Relaxed point defects in AgSiZnLiO4 (I-4)

Each is one defect in a periodic cell, named by the atoms that it adds and removes. Nearby atoms may have rearranged, and its site needn't be the most stable one. Unless it was free, the lattice is the bulk crystal's, which may come from another functional.

Si in place of one O atom (Ag8Li8O31Si9Zn8, charge +4), loosely relaxed in r2SCAN:
64
Lattice="-9.6962 0 0 0 -9.6962 0 -4.8481 -4.8481 7.7845" pbc="T T T"
Si -7.304 -2.452 0
Ag -9.686 -9.638 0.073
Ag -9.582 -4.646 0.158
Si -2.462 -2.322 0.159
O -6.218 -8.149 0.878
O -3.428 -6.365 0.917
O -1.606 -8.258 0.984
O -8.195 -6.386 0.972
O -6.397 -3.403 0.988
O -8.266 -1.554 0.977
Li -6.975 -9.849 1.066
O -1.521 -3.299 1.083
O -3.442 -1.505 1.2
Zn -9.942 -7.017 1.507
Zn -4.82 -2.72 1.825
Li -2.413 -9.644 2.045
Zn -4.882 -7.199 1.975
Li -7.261 -4.893 1.963
Li -2.513 -4.896 1.999
Zn -9.727 -2.339 2.001
O -10.659 -5.811 2.841
O -8.866 -3.893 2.84
O -10.416 -10.389 2.917
O -4.008 -4.044 2.942
O -6.025 -10.372 2.996
O -3.938 -8.682 2.96
O -5.914 -5.939 3.081
Ag -7.992 -7.388 3.35
Si -7.156 -9.453 3.811
Si -9.748 -4.862 3.824
Ag -7.189 -2.782 3.802
Ag -2.397 -2.496 3.837
Si -4.723 -9.681 3.912
Si -9.621 -9.494 3.967
Ag -12.052 -7.267 3.957
Si -4.908 -4.969 3.961
O -8.294 -10.35 4.632
O -8.742 -5.8 4.732
O -3.868 -10.668 4.818
O -10.689 -3.995 4.837
O -5.953 -8.942 4.866
O -3.914 -5.852 4.913
O -5.768 -3.998 4.966
O -10.494 -8.74 5.059
Zn -12.117 -9.692 5.835
Zn -12.153 -4.902 5.815
Zn -7.31 -4.924 5.798
Li -9.831 -12.319 5.897
Li -4.822 -12.208 5.863
Li -9.68 -7.153 5.952
Li -4.883 -7.122 5.973
O -8.192 -13.016 6.649
Zn -7.113 -9.597 6.604
O -11.232 -11.176 6.713
O -13.019 -8.197 6.721
O -13.015 -13.117 6.823
O -6.255 -11.212 6.959
O -8.223 -8.131 6.956
O -11.199 -6.231 6.982
O -6.42 -6.24 6.955
Si -12.091 -12.129 7.73
Ag -9.762 -9.75 7.739
Ag -9.474 -14.523 7.752
Si -7.349 -12.176 7.756

Si in place of one O atom (Ag8Li8O31Si9Zn8, charge -2), loosely relaxed in r2SCAN:
64
Lattice="-9.6962 0 0 0 -9.6962 0 -4.8481 -4.8481 7.7845" pbc="T T T"
Ag -0.057 -4.849 0.014
Ag -9.513 -9.58 0.521
O -6.206 -8.176 0.711
O -6.241 -3.449 0.849
O -8.188 -6.273 0.883
O -1.562 -8.06 1.031
O -3.429 -6.299 0.955
O -1.41 -3.282 1.003
O -8.215 -1.815 1.011
O -3.286 -1.485 0.995
Li -6.799 -9.992 1.381
Zn -4.769 -2.503 1.832
Zn -4.905 -7.279 1.9
Li -2.403 -4.829 1.907
Li -2.392 -9.655 2.013
Li -7.295 -4.83 1.951
Zn -9.648 -7.203 2.074
Zn -9.757 -2.314 2.111
O -5.592 -10.682 2.745
Si -8.415 -9 2.812
O -3.94 -3.986 2.805
O -3.92 -8.704 2.888
O -5.799 -5.801 2.88
O -10.597 -5.66 2.967
O -8.763 -3.806 3.081
O -10.862 -10.803 3.276
Ag -7.483 -11.61 3.724
Si -4.831 -9.7 3.822
Ag -12.044 -7.255 3.83
Ag -7.363 -7.202 3.824
Si -4.883 -4.844 3.832
Si -9.679 -4.783 4.011
Ag -2.581 -2.664 4.016
Si -9.888 -9.824 4.206
O -5.824 -3.859 4.73
O -3.971 -10.691 4.797
O -3.949 -5.757 4.823
O -5.686 -8.788 4.872
O -8.725 -5.67 5.009
O -10.667 -3.976 5.033
O -10.817 -8.763 5.063
O -9.018 -10.657 5.358
Zn -7.315 -9.604 5.662
Li -4.963 -12.102 5.8
Zn -12.307 -9.775 5.824
Li -9.632 -7.305 5.806
Li -4.845 -7.252 5.812
Zn -7.152 -4.773 5.847
Zn -12.228 -4.879 5.872
Li -9.796 -12.231 6.019
O -11.332 -11.199 6.669
O -13.086 -8.245 6.717
O -13.145 -13.076 6.775
O -8.146 -13.041 6.792
O -6.409 -11.097 6.775
O -8.071 -8.121 6.796
O -11.274 -6.302 6.877
O -6.224 -6.196 6.885
Ag -9.694 -9.765 7.627
Ag -9.525 -4.945 7.635
Si -12.176 -12.119 7.701
Si -12.132 -7.413 7.73
Si -7.301 -12.043 7.773
Si -7.161 -7.201 7.784

Si in place of one O atom (Ag8Li8O31Si9Zn8, charge +3, atomic moments summing to 0.7 μB), loosely relaxed in r2SCAN:
64
Lattice="-9.6962 0 0 0 -9.6962 0 -4.8481 -4.8481 7.7845" pbc="T T T"
Si -7.335 -2.473 0.007
Ag -9.685 -9.684 0.089
Si -2.444 -2.353 0.122
Ag -9.653 -4.833 0.176
O -6.203 -8.183 0.85
O -1.581 -8.265 0.932
O -3.392 -6.36 0.942
O -8.264 -6.464 1.023
O -6.385 -3.395 0.982
O -1.499 -3.308 1.049
O -8.263 -1.563 1.007
Li -6.933 -9.896 1.077
O -3.43 -1.511 1.141
Zn -4.829 -2.674 1.828
Zn -4.859 -7.237 1.947
Li -7.304 -4.834 1.933
Li -2.433 -9.666 1.977
Zn -9.864 -7.384 1.961
Li -2.463 -4.884 1.98
Zn -9.73 -2.373 2.017
O -10.535 -10.488 2.943
O -10.643 -5.78 2.867
O -3.965 -3.975 2.943
O -8.839 -3.873 2.923
O -5.956 -10.383 2.987
O -3.894 -8.701 2.971
O -5.84 -5.855 2.972
Ag -7.767 -7.139 3.428
Si -7.07 -9.279 3.678
Si -9.756 -9.354 3.795
Ag -12.05 -2.466 3.803
Si -4.68 -9.711 3.926
Si -4.877 -4.923 3.926
Si -9.757 -4.842 3.875
Ag -12.016 -7.273 3.954
Ag -7.268 -2.638 3.964
O -8.302 -10.124 4.409
O -3.846 -10.699 4.844
O -8.773 -5.751 4.838
O -5.877 -8.937 4.865
O -3.917 -5.852 4.871
O -10.713 -3.982 4.88
O -5.771 -3.989 4.932
O -10.539 -8.799 5.093
Zn -12.181 -4.903 5.822
Zn -7.289 -4.883 5.833
Li -4.819 -12.207 5.877
Zn -12.13 -9.707 5.875
Li -9.707 -7.198 5.945
Li -4.897 -7.192 5.917
Li -9.905 -12.322 5.97
Zn -7.209 -9.626 6.418
O -8.212 -12.989 6.67
O -13.032 -13.134 6.831
O -11.27 -11.172 6.792
O -6.315 -11.201 6.843
O -13.075 -8.232 6.772
O -8.234 -8.145 6.934
O -6.41 -6.27 6.906
O -11.242 -6.258 6.966
Ag -9.743 -9.768 7.736
Ag -9.483 -4.86 7.7
Si -12.138 -12.15 7.778
Si -7.316 -12.147 7.752

Si in place of one O atom (Ag8Li8O31Si9Zn8, charge -1, atomic moments summing to 0.7 μB), loosely relaxed in r2SCAN:
64
Lattice="-9.6962 0 0 0 -9.6962 0 -4.8481 -4.8481 7.7845" pbc="T T T"
Ag -0.034 -4.865 0.031
Ag -9.583 -9.624 0.485
O -6.189 -8.164 0.731
O -8.178 -6.273 0.915
O -3.387 -6.32 0.935
O -6.308 -3.403 0.886
O -1.515 -8.111 1.003
O -1.426 -3.305 0.972
O -8.274 -1.707 1.004
O -3.3 -1.503 0.979
Li -6.756 -9.951 1.402
Zn -4.781 -2.506 1.833
Zn -4.86 -7.271 1.881
Li -2.411 -4.83 1.895
Li -2.423 -9.679 2.015
Li -7.284 -4.819 1.96
Zn -9.671 -7.174 2.067
Zn -9.777 -2.401 2.1
O -5.6 -10.689 2.759
Si -8.423 -8.964 2.807
O -3.921 -3.964 2.812
O -3.923 -8.702 2.901
O -5.764 -5.799 2.858
O -10.612 -5.656 2.948
O -8.756 -3.821 3.068
O -10.811 -10.795 3.221
Ag -7.465 -11.643 3.736
Si -4.845 -9.696 3.823
Ag -7.293 -7.18 3.835
Si -4.865 -4.838 3.826
Ag -12.044 -7.253 3.853
Si -9.684 -4.796 3.994
Ag -2.572 -2.619 4.031
Si -9.884 -9.837 4.211
O -5.823 -3.866 4.72
O -3.981 -10.651 4.826
O -5.772 -8.784 4.826
O -3.936 -5.75 4.823
O -8.727 -5.721 4.957
O -10.65 -3.975 5.023
O -10.811 -8.78 5.066
O -8.992 -10.667 5.339
Li -4.937 -12.122 5.794
Zn -7.295 -9.668 5.75
Li -9.673 -7.298 5.839
Li -4.859 -7.244 5.795
Zn -7.161 -4.79 5.813
Zn -12.316 -9.744 5.868
Zn -12.225 -4.854 5.865
Li -9.787 -12.231 6.029
O -11.328 -11.183 6.686
O -13.116 -8.205 6.739
O -13.136 -13.083 6.824
O -8.13 -13.061 6.778
O -6.365 -11.133 6.775
O -8.093 -8.143 6.772
O -11.288 -6.271 6.898
O -6.25 -6.216 6.856
Ag -9.52 -4.941 7.623
Si -12.161 -12.11 7.724
Ag -9.711 -9.739 7.673
Si -12.173 -7.358 7.749
Si -7.27 -12.078 7.758
Si -7.183 -7.218 7.761

Si in place of one Li atom (Ag8Li7O32Si9Zn8, charge +3), loosely relaxed in r2SCAN:
64
Lattice="-9.6962 0 0 0 -9.6962 0 -4.8481 -4.8481 7.7845" pbc="T T T"
Si -2.415 -7.28 -0.001
Ag -9.707 -9.746 0.083
Ag -4.827 -9.594 0.125
Ag -4.868 -4.947 0.117
Ag -9.685 -4.794 0.086
O -1.555 -3.29 0.878
O -8.145 -1.556 0.878
O -6.322 -8.166 0.958
O -1.494 -8.22 0.978
O -3.376 -6.373 0.961
O -8.203 -6.323 0.978
O -6.289 -3.412 1.014
O -3.411 -1.435 1.012
Li -7.244 -9.696 1.881
Zn -9.697 -7.27 1.86
Zn -4.852 -7.267 1.942
Li -2.463 -4.842 1.882
Zn -9.701 -2.419 1.945
Li -2.423 -9.659 2.003
Li -7.28 -4.88 2.001
Zn -4.85 -2.422 2.023
O -5.798 -10.623 2.903
O -8.71 -8.709 2.873
O -3.953 -8.741 2.925
O -10.685 -5.831 2.868
O -5.748 -5.795 2.925
O -3.901 -3.913 2.906
O -10.567 -10.561 3.007
O -8.831 -3.977 3.008
Ag -7.175 -7.287 3.768
Ag -2.525 -7.251 3.764
Ag -7.322 -2.413 3.793
Ag -2.374 -2.433 3.805
Si -4.861 -9.703 3.884
Si -9.569 -9.628 3.894
Si -9.827 -4.915 3.894
Si -4.838 -4.835 3.884
O -3.909 -10.664 4.807
O -5.789 -3.877 4.809
O -8.724 -10.545 4.937
O -5.78 -8.797 4.91
O -10.35 -8.505 4.94
O -9.042 -6.037 4.94
O -3.92 -5.745 4.91
O -10.671 -3.999 4.935
Li -9.698 -12.117 5.828
Li -4.851 -12.118 5.833
Zn -7.137 -9.857 5.752
Si -9.698 -7.269 5.833
Li -4.852 -7.271 5.837
Zn -12.255 -4.691 5.755
Zn -12.278 -9.825 5.911
Zn -7.115 -4.713 5.917
O -12.969 -8.241 6.732
O -8.464 -7.922 6.727
O -10.929 -6.618 6.729
O -6.425 -6.3 6.732
O -8.17 -13.046 6.757
O -11.223 -11.186 6.756
O -13.09 -13.058 6.858
O -6.3 -11.178 6.863
Si -12.13 -12.105 7.78
Si -12.053 -7.397 7.775
Si -7.342 -7.143 7.775

Si in place of one Ag atom (Ag7Li8O32Si9Zn8, charge +3), loosely relaxed in r2SCAN:
64
Lattice="-9.6962 0 0 0 -9.6962 0 -4.8481 -4.8481 7.7845" pbc="T T T"
Ag -4.846 -9.697 0.015
Si -7.442 -7.436 0.078
Si -2.254 -2.262 0.078
O -1.051 -8.553 0.691
O -8.647 -1.14 0.688
O -6.424 -8.29 1.007
O -3.125 -6.63 1.019
O -8.37 -6.471 0.986
O -1.328 -3.231 0.985
O -6.574 -3.066 1.021
O -3.271 -1.411 1.01
Zn -4.819 -7.356 1.829
Zn -4.881 -2.342 1.829
Li -2.362 -4.9 1.856
Li -7.339 -4.799 1.853
Li -2.461 -9.795 2.165
Li -7.244 -9.601 2.162
Zn -9.643 -7.3 2.191
Zn -9.76 -2.405 2.199
O -5.746 -5.8 2.661
O -3.947 -3.895 2.665
O -5.766 -10.643 2.918
O -3.926 -8.746 2.921
O -10.622 -5.805 2.928
O -8.772 -3.899 2.929
O -10.604 -10.624 3.116
O -8.785 -8.765 3.119
Si -4.848 -4.849 3.655
Ag -7.355 -12.005 3.865
Si -4.848 -9.696 3.887
Ag -12.035 -7.391 3.88
Ag -7.155 -7.184 3.9
Si -9.697 -4.852 3.891
Ag -2.543 -2.51 3.911
Si -9.695 -9.696 4.128
O -3.917 -5.758 4.666
O -5.78 -3.94 4.664
O -3.901 -10.614 4.86
O -5.796 -8.774 4.855
O -8.745 -5.775 4.857
O -10.649 -3.925 4.852
O -8.743 -10.598 5.12
O -10.644 -8.799 5.126
Li -4.944 -12.091 5.618
Li -4.752 -7.304 5.613
Zn -12.145 -4.906 5.589
Zn -7.245 -4.797 5.59
Li -9.745 -12.191 5.922
Zn -7.179 -9.669 5.943
Li -9.66 -7.197 5.921
Zn -12.211 -9.722 5.952
O -8.074 -13.216 6.793
O -11.474 -11.414 6.759
O -6.255 -11.273 6.772
O -13.137 -8.115 6.771
O -7.919 -7.981 6.761
O -11.315 -6.178 6.797
O -13.396 -13.486 7.085
O -5.995 -5.905 7.093
Si -7.104 -12.294 7.702
Ag -9.689 -9.68 7.742
Si -12.293 -7.093 7.706
Ag -4.844 -9.696 7.768
Si -4.847 -4.846 7.774

Si in place of one Zn atom (Ag8Li8O32Si9Zn7, charge +2), loosely relaxed in r2SCAN:
64
Lattice="-9.6962 0 0 0 -9.6962 0 -4.8481 -4.8481 7.7845" pbc="T T T"
Si -7.345 -7.393 0.037
Si -2.364 -7.192 0.032
Si -2.432 -2.465 0.025
Si -7.278 -2.43 0.029
Ag -4.875 -0.014 0.012
O -6.386 -8.227 1.047
O -1.22 -7.934 1.049
O -3.32 -6.36 1.044
O -6.318 -3.361 0.968
O -1.499 -3.376 1.024
O -8.215 -1.527 1.031
O -3.396 -1.545 0.969
O -8.488 -6.653 1.058
Li -7.201 -9.8 1.936
Zn -4.853 -7.294 1.94
Li -7.209 -4.8 1.944
Li -2.532 -4.783 1.929
Zn -9.708 -2.454 1.947
Zn -4.859 -2.454 1.945
Li -2.521 -9.831 1.967
Si -9.703 -7.299 1.953
O -10.635 -10.616 2.842
O -8.772 -3.986 2.84
O -5.766 -10.684 2.912
O -3.932 -8.787 2.857
O -9.061 -8.514 2.85
O -10.34 -6.09 2.862
O -5.772 -5.802 2.86
O -3.941 -3.903 2.923
Ag -12.108 -12.127 3.916
Si -9.805 -9.664 3.861
Si -4.839 -9.725 3.855
Si -9.598 -4.935 3.866
Si -4.87 -4.865 3.861
Ag -7.289 -2.477 3.879
Ag -7.189 -7.255 4.024
Ag -2.52 -7.338 4.029
O -8.724 -10.528 4.716
O -10.668 -4.068 4.73
O -3.892 -10.624 4.849
O -5.778 -8.798 4.83
O -3.928 -5.792 4.836
O -10.71 -8.812 4.906
O -8.687 -5.783 4.91
O -5.815 -3.967 4.856
Li -9.666 -12.173 5.835
Li -4.86 -12.143 5.764
Zn -7.284 -9.676 5.778
Li -4.859 -7.29 5.838
Zn -12.119 -4.917 5.79
Zn -12.179 -9.728 5.892
Li -9.706 -7.298 5.912
Zn -7.226 -4.86 5.897
O -13.042 -13.146 6.773
O -6.358 -11.134 6.772
O -8.176 -8.255 6.81
O -13.054 -8.214 6.835
O -6.348 -6.369 6.842
O -11.223 -6.333 6.822
O -8.079 -13.114 6.956
O -11.338 -11.15 6.978
Ag -4.883 -9.636 7.645
Ag -4.817 -4.952 7.657
Ag -9.675 -9.726 7.777

Zn in place of one Li atom (Ag16Li15O64Si16Zn17, charge +1), relaxed in r2SCAN:
128
Lattice="0 -9.6962 -7.7845 -9.6962 0 -7.7845 9.6962 0 -7.7845" pbc="T T T"
O 0.917 -8.725 -20.429
Si 0.021 -9.692 -19.465
O -0.933 -8.759 -18.471
O 3.899 -8.788 -18.475
O 0.932 -5.787 -18.472
Zn -0.001 -7.273 -17.515
O -3.316 -8.224 -16.564
O 1.485 -8.205 -16.559
O 6.36 -8.222 -16.553
O -1.485 -6.339 -16.559
O 3.316 -6.322 -16.563
O 1.515 -3.374 -16.556
Ag 4.862 -9.694 -15.571
Si -2.419 -7.293 -15.566
Si 2.42 -7.252 -15.565
Si 7.267 -7.274 -15.573
Ag 4.849 -4.843 -15.561
Ag 0.013 -4.791 -15.489
O -6.312 -8.18 -14.596
O -1.453 -8.189 -14.601
O 3.35 -8.187 -14.611
O 8.216 -8.186 -14.592
O -3.35 -6.359 -14.612
O 1.453 -6.356 -14.6
O 6.312 -6.366 -14.596
O -1.48 -3.326 -14.577
O 3.371 -3.337 -14.592
O 1.469 -1.514 -14.592
Zn -4.835 -7.271 -13.634
Zn 0 -7.273 -13.579
Zn 4.835 -7.275 -13.633
Li -2.426 -4.843 -13.615
Li 2.424 -4.842 -13.609
Zn -0.002 -2.412 -13.612
O 0.913 -8.752 -12.653
O 5.749 -8.752 -12.668
O -3.937 -8.742 -12.653
O -5.748 -5.793 -12.669
O -0.912 -5.792 -12.654
O 3.938 -5.803 -12.654
O -3.935 -3.9 -12.66
O 5.76 -3.901 -12.654
O 3.937 -0.947 -12.655
O 8.779 -5.819 -12.647
O 0.907 -3.888 -12.65
O -0.914 -0.926 -12.635
Ag -7.214 -7.284 -11.753
Ag 7.217 -7.26 -11.754
Ag -2.422 -7.271 -11.663
Ag 2.424 -7.272 -11.663
Si 9.676 -4.854 -11.682
Si -4.843 -4.847 -11.682
Si -0.001 -4.843 -11.674
Si 4.847 -4.849 -11.678
Ag -2.421 -2.437 -11.673
Ag 2.431 -2.425 -11.684
O -0.947 -8.79 -10.7
O 3.901 -8.79 -10.699
O -3.901 -5.756 -10.698
O 0.947 -5.756 -10.699
O 5.797 -5.758 -10.691
O 8.745 -3.957 -10.683
O -5.799 -3.934 -10.711
O -0.95 -3.937 -10.693
O 3.899 -3.94 -10.7
O -3.898 -0.916 -10.711
O 0.951 -0.893 -10.683
O 5.797 -0.91 -10.699
Li -4.844 -7.27 -9.733
Li -0.001 -7.273 -9.731
Li 4.842 -7.275 -9.734
Zn -7.246 -4.818 -9.723
Zn -2.424 -4.85 -9.728
Zn 2.424 -4.849 -9.733
Zn 7.241 -4.821 -9.74
Li -4.849 -2.425 -9.732
Li 0.002 -2.43 -9.729
Li 4.847 -2.425 -9.731
Zn -7.272 -0.001 -9.729
Zn -2.452 -0.032 -9.722
Zn 2.454 -0.028 -9.738
O 1.517 -8.22 -8.763
O -1.516 -6.325 -8.762
O 3.337 -6.323 -8.768
O -3.334 -3.374 -8.762
O 1.518 -3.372 -8.763
O 6.357 -3.375 -8.751
O -6.363 -1.476 -8.762
O -1.515 -1.476 -8.771
O 8.179 -1.477 -8.763
O 3.34 -1.474 -8.75
Ag 0 -9.695 -7.797
Si 2.43 -7.272 -7.789
Ag 0.001 -4.849 -7.797
Ag 4.835 -4.85 -7.787
Si -7.272 -2.423 -7.784
Si -2.424 -2.427 -7.784
Si 2.427 -2.43 -7.78
Si 7.27 -2.42 -7.78
Ag -4.849 -0.005 -7.776
Ag -0.013 -0.058 -7.705
O 1.48 -6.36 -6.808
O -1.47 -3.336 -6.807
O 3.372 -3.337 -6.801
O -3.371 -1.513 -6.808
O 1.48 -1.524 -6.793
O 6.324 -1.513 -6.801
Zn 0 -7.273 -5.883
Li -2.432 -4.848 -5.853
Li -7.266 -0.001 -5.852
Li 2.429 -4.848 -5.847
Zn -4.848 -2.425 -5.839
Zn 0.002 -2.438 -5.828
Zn 4.848 -2.425 -5.838
Li -2.426 -0.007 -5.825
Li 2.424 -0.005 -5.831
Li 7.266 -0.002 -5.847
O -0.907 -0.96 -4.867
O 3.936 -0.949 -4.877
O 0.915 -3.923 -4.85
Ag -2.429 -2.422 -3.9
Ag 2.423 -2.411 -3.889
Si -4.846 0 -3.894
Si 0.002 -0.007 -3.89
Si 4.844 -0.003 -3.897
O 0.95 -0.913 -2.909
Li -0.004 -2.42 -1.945
Zn -2.424 -0.001 -1.949

One Ag vacancy (Ag15Li16O64Si16Zn16, charge -1), loosely relaxed in r2SCAN:
127
Lattice="0 -9.6962 -7.7845 -9.6962 0 -7.7845 9.6962 0 -7.7845" pbc="T T T"
O 0.911 -8.746 -20.417
O -0.951 -8.787 -18.468
O 3.908 -8.783 -18.477
O 0.955 -5.758 -18.487
Li 0.003 -7.269 -17.521
Zn 2.421 -4.845 -17.51
Li -0.006 -2.37 -17.458
Zn -7.341 -9.689 -17.444
O 6.362 -8.212 -16.56
O -3.337 -8.222 -16.548
O 1.516 -8.223 -16.546
O -1.513 -6.323 -16.55
O 3.333 -6.327 -16.546
O 1.52 -3.384 -16.542
Ag 4.869 -9.687 -15.575
Si -2.423 -7.273 -15.573
Si 2.423 -7.274 -15.567
Si 7.279 -7.282 -15.563
Ag -0.009 -4.827 -15.562
Ag 4.848 -4.847 -15.556
Si 2.416 -2.414 -15.563
O -6.314 -8.177 -14.597
O -1.474 -8.181 -14.593
O 3.373 -8.183 -14.589
O 8.216 -8.198 -14.613
O -3.37 -6.365 -14.592
O 1.473 -6.36 -14.593
O 6.31 -6.36 -14.597
O -1.485 -3.335 -14.58
O 3.385 -3.336 -14.597
O 1.478 -1.499 -14.614
Li 7.33 -9.692 -13.681
Zn 0.007 -2.356 -13.697
Li -2.429 -9.692 -13.618
Zn -4.853 -7.276 -13.629
Zn -0.002 -7.267 -13.617
Zn 4.853 -7.277 -13.619
Li 7.275 -4.859 -13.624
Li -2.428 -4.842 -13.628
Li 2.418 -4.838 -13.625
Zn 4.841 -2.42 -13.619
O -3.938 -8.74 -12.652
O 0.909 -8.746 -12.671
O -5.755 -5.797 -12.657
O -0.914 -5.787 -12.663
O 3.936 -5.8 -12.652
O 8.8 -5.816 -12.669
O -3.941 -3.899 -12.656
O 0.895 -3.88 -12.669
O 5.76 -3.896 -12.651
O 5.752 -8.752 -12.648
O -0.912 -0.95 -12.634
O 3.944 -0.944 -12.648
Ag -7.272 -7.279 -11.694
Ag -2.417 -7.272 -11.659
Ag 7.283 -7.277 -11.705
Si -4.848 -4.849 -11.678
Si 0.001 -4.836 -11.688
Si 4.848 -4.848 -11.678
Ag -7.278 -2.424 -11.66
Ag -2.423 -2.417 -11.694
Ag 2.413 -2.419 -11.705
Si 0 0 -11.668
Ag 2.419 -7.283 -11.649
Ag 7.277 -2.412 -11.649
O -0.951 -8.785 -10.721
O 3.88 -8.801 -10.687
O -3.9 -5.755 -10.698
O 0.944 -5.752 -10.707
O 5.8 -5.76 -10.703
O -5.797 -3.942 -10.699
O -0.957 -3.939 -10.703
O 3.895 -3.937 -10.704
O 8.752 -3.944 -10.707
O -3.909 -0.914 -10.693
O 0.95 -0.91 -10.684
O 5.815 -0.896 -10.685
Li -4.842 -7.27 -9.727
Li 0.002 -7.331 -9.674
Li 4.837 -7.277 -9.731
Zn -2.422 -4.853 -9.725
Zn 2.419 -4.855 -9.735
Zn 7.276 -4.843 -9.735
Li -4.856 -2.426 -9.728
Li -0.006 -2.428 -9.737
Li 4.857 -2.42 -9.731
Zn -2.431 -0.002 -9.738
Zn 2.429 0.001 -9.737
Zn 7.34 -0.01 -9.658
O -1.521 -6.312 -8.757
O 3.336 -6.311 -8.757
O -3.333 -3.369 -8.763
O 1.513 -3.374 -8.767
O 6.36 -3.386 -8.759
O -6.362 -1.484 -8.775
O -1.516 -1.473 -8.761
O 3.336 -1.474 -8.762
O 1.498 -8.217 -8.742
O 8.198 -1.48 -8.741
Si 2.414 -7.28 -7.792
Ag 0.009 -4.867 -7.778
Ag 4.848 -4.848 -7.797
Si -2.424 -2.423 -7.782
Si 2.423 -2.424 -7.789
Si 7.281 -2.418 -7.792
Ag -4.868 -0.008 -7.792
Ag 0.001 0.001 -7.785
O 1.483 -6.363 -6.796
O -1.475 -3.337 -6.807
O 3.368 -3.333 -6.807
O -3.374 -1.513 -6.804
O 1.472 -1.516 -6.809
O 6.312 -1.522 -6.814
Zn -0.009 -7.341 -5.911
Li -7.33 -0.003 -5.898
Li 2.425 -4.856 -5.844
Zn 0.001 -2.431 -5.833
Zn 4.852 -2.422 -5.845
Li 2.426 -0.005 -5.834
O 0.913 -3.909 -4.877
O -0.91 -0.951 -4.887
O 3.938 -0.956 -4.869
Si -0.001 -4.861 -3.903
Si -4.836 -0.001 -3.883
Si 0 0 -3.903
Si 4.836 0.001 -3.884
O 0.95 -0.912 -2.938

Li in place of one Zn atom (Ag16Li17O64Si16Zn15, charge -1), relaxed in r2SCAN:
128
Lattice="0 -9.6962 -7.7845 -9.6962 0 -7.7845 9.6962 0 -7.7845" pbc="T T T"
Ag -0.016 -9.621 -23.235
O 0.925 -8.79 -20.461
O -0.941 -8.794 -18.492
O 3.895 -8.781 -18.494
O 0.941 -5.75 -18.49
Li -0.001 -7.272 -17.551
Zn -7.282 -9.68 -17.491
Zn -2.407 -9.686 -17.539
Zn 2.419 -9.691 -17.537
Zn 7.277 -9.691 -17.492
Li -4.834 -7.276 -17.526
O -3.324 -8.223 -16.552
O 6.345 -8.211 -16.566
O 3.325 -6.32 -16.55
O 1.518 -3.376 -16.552
O 1.513 -8.219 -16.549
O -1.512 -6.324 -16.549
Ag 4.86 -9.689 -15.576
Si -2.421 -7.272 -15.572
Si 2.422 -7.272 -15.571
Si 7.271 -7.29 -15.553
Ag 0.001 -4.846 -15.58
O -6.297 -8.183 -14.607
O -1.472 -8.183 -14.591
O 3.37 -8.182 -14.592
O 8.176 -8.196 -14.568
O -3.37 -6.362 -14.593
O 1.472 -6.361 -14.591
O 6.296 -6.36 -14.607
O -1.473 -3.338 -14.592
O 3.373 -3.332 -14.59
O 1.47 -1.518 -14.605
Li -7.292 -9.677 -13.625
Li 7.287 -9.676 -13.621
Zn -4.853 -7.271 -13.622
Zn 0 -7.272 -13.622
Zn 4.853 -7.273 -13.622
Li -7.289 -4.867 -13.622
Li -2.425 -4.847 -13.624
Li 2.423 -4.847 -13.622
Zn 0.001 -2.419 -13.623
Zn 4.848 -2.424 -13.619
O -3.933 -8.744 -12.652
O 0.911 -8.743 -12.653
O -0.911 -5.799 -12.654
O 3.934 -5.798 -12.653
O 8.775 -5.753 -12.677
O -3.939 -3.898 -12.653
O 0.911 -3.901 -12.651
O 5.752 -3.899 -12.656
O 3.945 -0.948 -12.656
O 5.754 -8.742 -12.64
O -5.753 -5.801 -12.641
O -0.911 -0.974 -12.637
Ag -7.344 -7.289 -11.789
Ag 7.345 -7.253 -11.792
Si -4.845 -9.694 -11.674
Si 0.001 -9.693 -11.673
Ag -2.424 -7.271 -11.663
Ag 2.426 -7.271 -11.663
Si 0 -4.85 -11.673
Si -4.845 -4.849 -11.671
Si 4.847 -4.85 -11.674
Ag -2.425 -2.426 -11.675
Ag 2.421 -2.411 -11.667
Ag 7.277 -2.433 -11.667
Si -4.85 0.001 -11.671
Si 0.021 0.001 -11.692
O -0.948 -8.785 -10.696
O 3.895 -8.79 -10.694
O -3.895 -5.755 -10.693
O 0.948 -5.759 -10.696
O 5.802 -5.763 -10.709
O -5.794 -3.939 -10.692
O -0.952 -3.948 -10.693
O 3.893 -3.939 -10.698
O 8.756 -3.921 -10.682
O -3.902 -0.909 -10.692
O 0.94 -0.927 -10.68
O 5.804 -0.909 -10.697
Zn -7.288 -4.858 -9.753
Zn 7.278 -4.853 -9.753
Li -4.863 -7.268 -9.74
Li -0.001 -7.272 -9.694
Zn -2.414 -4.865 -9.705
Zn 2.419 -4.854 -9.708
Li -4.849 -2.424 -9.73
Li -0.004 -2.437 -9.721
Li 4.847 -2.423 -9.731
O 1.522 -8.212 -8.755
O -1.521 -6.332 -8.753
O 3.352 -6.332 -8.781
O -3.332 -3.369 -8.768
O 1.51 -3.376 -8.753
O 6.364 -3.379 -8.764
O -6.362 -1.477 -8.767
O -1.517 -1.47 -8.766
O 3.334 -1.467 -8.762
O 8.188 -1.47 -8.75
Si 2.426 -7.253 -7.77
Ag 4.838 -4.851 -7.793
Ag -4.851 -4.845 -7.784
Si -7.272 -2.426 -7.789
Si -2.423 -2.421 -7.79
Si 2.422 -2.422 -7.787
Si 7.275 -2.426 -7.787
Ag -4.844 0 -7.784
Ag 0.001 0 -7.796
Ag 0.018 -4.918 -7.668
O 1.52 -6.347 -6.786
O -1.471 -3.329 -6.819
O 3.373 -3.328 -6.805
O -3.373 -1.515 -6.806
O 1.473 -1.51 -6.808
O 6.324 -1.52 -6.805
Li 0 -7.268 -5.838
Li -2.405 -4.864 -5.84
Zn -0.001 -2.429 -5.838
Zn 4.848 -2.424 -5.841
Li -2.425 0.001 -5.837
Li 2.423 0 -5.839
O 0.913 -3.872 -4.853
O -0.91 -0.945 -4.869
O 3.94 -0.948 -4.871
Si -0.017 -4.847 -3.908
Ag 2.427 -2.419 -3.89
O 0.951 -0.901 -2.909
Li 0.003 -2.41 -1.936
